Relaxed structures: Pm-3m YZn(110) on Fm-3m Au(110)

2 cells of YZn(110) on 3 of Au(110), with [1-10] along [1-1-2]; the film is strained by +0.2% and +0.2% in the plane and −0.1% along its normal. The learned potential PET-MAD placed the film on the substrate, for up to three pairs of terminations. DFT then relaxed up to 6 Å on each side of the interface, with the rest of the substrate held and the rest of the film rigid, and the same atoms of each slab alone.

The interface (24 Au, 10 Y and 10 Zn atoms), relaxed in r2SCAN+rVV10:
44
Lattice="2.9074 4.1116 0 -5.8147 4.1116 0 0 0 35.84" pbc="T T F"
Au -1.448 2.052 6.862
Au -4.355 6.164 6.862
Au -1.448 6.164 6.862
Au -5.81 4.108 8.121
Au -2.903 4.108 8.121
Au 0.004 4.108 8.121
Au -1.45 2.054 9.705
Au -4.357 6.166 9.705
Au -1.45 6.166 9.705
Au -5.813 4.112 11.12
Au -2.906 4.112 11.12
Au 0.001 4.112 11.12
Au -1.439 2.049 12.583
Au 1.455 2.058 12.584
Au -1.467 6.178 12.584
Au -2.903 4.089 14
Au -0.004 4.14 13.999
Au 0 0.004 14.069
Au -1.44 2.054 15.531
Au 1.454 2.061 15.464
Au -1.47 6.179 15.533
Au 0.044 4.082 16.856
Au -2.955 4.151 16.857
Au 0 0.009 17.134
Y 1.454 2.067 18.618
Zn -4.19 3.027 18.935
Zn 1.28 5.225 18.926
Y -1.453 4.126 19.229
Y -0.002 0.016 21.326
Y -2.907 2.071 21.516
Zn 0.152 3.039 21.465
Zn -3.06 5.215 21.463
Zn -1.454 1.043 24.001
Y 1.454 2.071 24.001
Zn -4.361 3.099 24.001
Y -1.454 4.127 24.001
Y 0.001 0.012 26.489
Y -2.906 2.068 26.489
Zn 0.004 3.1 26.538
Zn -2.904 5.156 26.538
Zn -1.455 1.041 28.929
Zn -4.362 3.097 28.929
Y 1.453 2.071 28.979
Y -1.454 4.127 28.979

The strained slab of Pm-3m YZn(110) alone (10 Y and 10 Zn atoms), relaxed in r2SCAN+rVV10:
20
Lattice="2.9074 4.1116 0 -5.8147 4.1116 0 0 0 23.04" pbc="T T F"
Y 1.458 2.081 6.537
Y -1.45 4.137 6.537
Zn -1.451 1.053 6.565
Zn -4.358 3.108 6.564
Y 0.003 0.024 8.998
Y -2.904 2.081 8.998
Zn 0.003 3.108 8.983
Zn -2.904 5.164 8.983
Zn -1.452 1.051 11.527
Y 1.455 2.079 11.527
Zn -4.36 3.107 11.527
Y -1.452 4.135 11.527
Y 0.003 0.02 14.015
Y -2.905 2.076 14.015
Zn 0.005 3.109 14.064
Zn -2.902 5.164 14.064
Zn -1.454 1.05 16.455
Y 1.454 2.08 16.505
Zn -4.361 3.105 16.455
Y -1.453 4.135 16.505
